Relaxed structures: FrKAg2Te2

In FrKAg2Te2, every K atom was replaced by Rb or Cs. Each began in the structure of FrKAg2Te2, and the atoms and the lattice relaxed within its symmetry.

FrKAg2Te2 (P-3m1), relaxed in r2SCAN+SOC (our DFT code):
{"group": "P-3m1", "cell": {"a": 4.825, "c": 10.513}, "sites": [["Ag", "2d", "1/3", "2/3", 0.2768], ["Fr", "1a", 0, 0, 0], ["K", "1b", 0, 0, 0.5], ["Te", "2d", "1/3", "2/3", 0.7256]]}

FrKAg2Te2 (P-3m1), relaxed in r2SCANh (VASP):
{"group": "P-3m1", "cell": {"a": 4.815, "c": 10.538}, "sites": [["Ag", "2d", "1/3", "2/3", 0.2769], ["Fr", "1a", 0, 0, 0], ["K", "1b", 0, 0, 0.5], ["Te", "2d", "1/3", "2/3", 0.7257]]}

FrRbAg2Te2 (P-3m1), relaxed in r2SCAN+SOC (our DFT code):
{"group": "P-3m1", "cell": {"a": 4.836, "c": 10.891}, "sites": [["Ag", "2d", "1/3", "2/3", 0.2646], ["Fr", "1a", 0, 0, 0], ["Rb", "1b", 0, 0, 0.5], ["Te", "2d", "1/3", "2/3", 0.7352]]}

FrRbAg2Te2 (P-3m1), relaxed in r2SCANh (VASP):
{"group": "P-3m1", "cell": {"a": 4.825, "c": 10.912}, "sites": [["Ag", "2d", "1/3", "2/3", 0.2652], ["Fr", "1a", 0, 0, 0], ["Rb", "1b", 0, 0, 0.5], ["Te", "2d", "1/3", "2/3", 0.7352]]}

FrCsAg2Te2 (P-3m1), relaxed in PBEsol (our DFT code):
{"group": "P-3m1", "cell": {"a": 4.765, "c": 11.169}, "sites": [["Ag", "2d", "1/3", "2/3", 0.2531], ["Cs", "1b", 0, 0, 0.5], ["Fr", "1a", 0, 0, 0], ["Te", "2d", "1/3", "2/3", 0.7461]]}

FrCsAg2Te2 (P-3m1), relaxed in r2SCAN (our DFT code):
{"group": "P-3m1", "cell": {"a": 4.848, "c": 11.349}, "sites": [["Ag", "2d", "1/3", "2/3", 0.2537], ["Cs", "1b", 0, 0, 0.5], ["Fr", "1a", 0, 0, 0], ["Te", "2d", "1/3", "2/3", 0.7456]]}

FrCsAg2Te2 (P-3m1), relaxed in r2SCAN+SOC (our DFT code):
{"group": "P-3m1", "cell": {"a": 4.847, "c": 11.33}, "sites": [["Ag", "2d", "1/3", "2/3", 0.253], ["Cs", "1b", 0, 0, 0.5], ["Fr", "1a", 0, 0, 0], ["Te", "2d", "1/3", "2/3", 0.7459]]}

FrCsAg2Te2 (P-3m1), relaxed in r2SCANh (VASP):
{"group": "P-3m1", "cell": {"a": 4.837, "c": 11.356}, "sites": [["Ag", "2d", "1/3", "2/3", 0.2535], ["Cs", "1b", 0, 0, 0.5], ["Fr", "1a", 0, 0, 0], ["Te", "2d", "1/3", "2/3", 0.746]]}

FrRbAg2Te2 (P-3m1), held on the lattice of FrKAg2Te2, relaxed in HSE06 (our DFT code):
{"group": "P-3m1", "cell": {"a": 4.838, "c": 10.628}, "sites": [["Ag", "2d", "1/3", "2/3", 0.2655], ["Fr", "1a", 0, 0, 0], ["Rb", "1b", 0, 0, 0.5], ["Te", "2d", "1/3", "2/3", 0.7356]]}

FrRbAg2Te2 (P-3m1), held on the lattice of FrKAg2Te2, relaxed in PBEsol (our DFT code):
{"group": "P-3m1", "cell": {"a": 4.747, "c": 10.418}, "sites": [["Ag", "2d", "1/3", "2/3", 0.2647], ["Fr", "1a", 0, 0, 0], ["Rb", "1b", 0, 0, 0.5], ["Te", "2d", "1/3", "2/3", 0.7356]]}

FrRbAg2Te2 (P-3m1), held on the lattice of FrKAg2Te2, relaxed in r2SCAN (our DFT code):
{"group": "P-3m1", "cell": {"a": 4.826, "c": 10.524}, "sites": [["Ag", "2d", "1/3", "2/3", 0.2668], ["Fr", "1a", 0, 0, 0], ["Rb", "1b", 0, 0, 0.5], ["Te", "2d", "1/3", "2/3", 0.7337]]}

FrRbAg2Te2 (P-3m1), held on the lattice of FrKAg2Te2, relaxed in r2SCAN+SOC (our DFT code):
{"group": "P-3m1", "cell": {"a": 4.825, "c": 10.513}, "sites": [["Ag", "2d", "1/3", "2/3", 0.2659], ["Fr", "1a", 0, 0, 0], ["Rb", "1b", 0, 0, 0.5], ["Te", "2d", "1/3", "2/3", 0.734]]}

FrRbAg2Te2 (P-3m1), held on the lattice of FrKAg2Te2, relaxed in r2SCANh (VASP):
{"group": "P-3m1", "cell": {"a": 4.814, "c": 10.539}, "sites": [["Ag", "2d", "1/3", "2/3", 0.2665], ["Fr", "1a", 0, 0, 0], ["Rb", "1b", 0, 0, 0.5], ["Te", "2d", "1/3", "2/3", 0.7341]]}
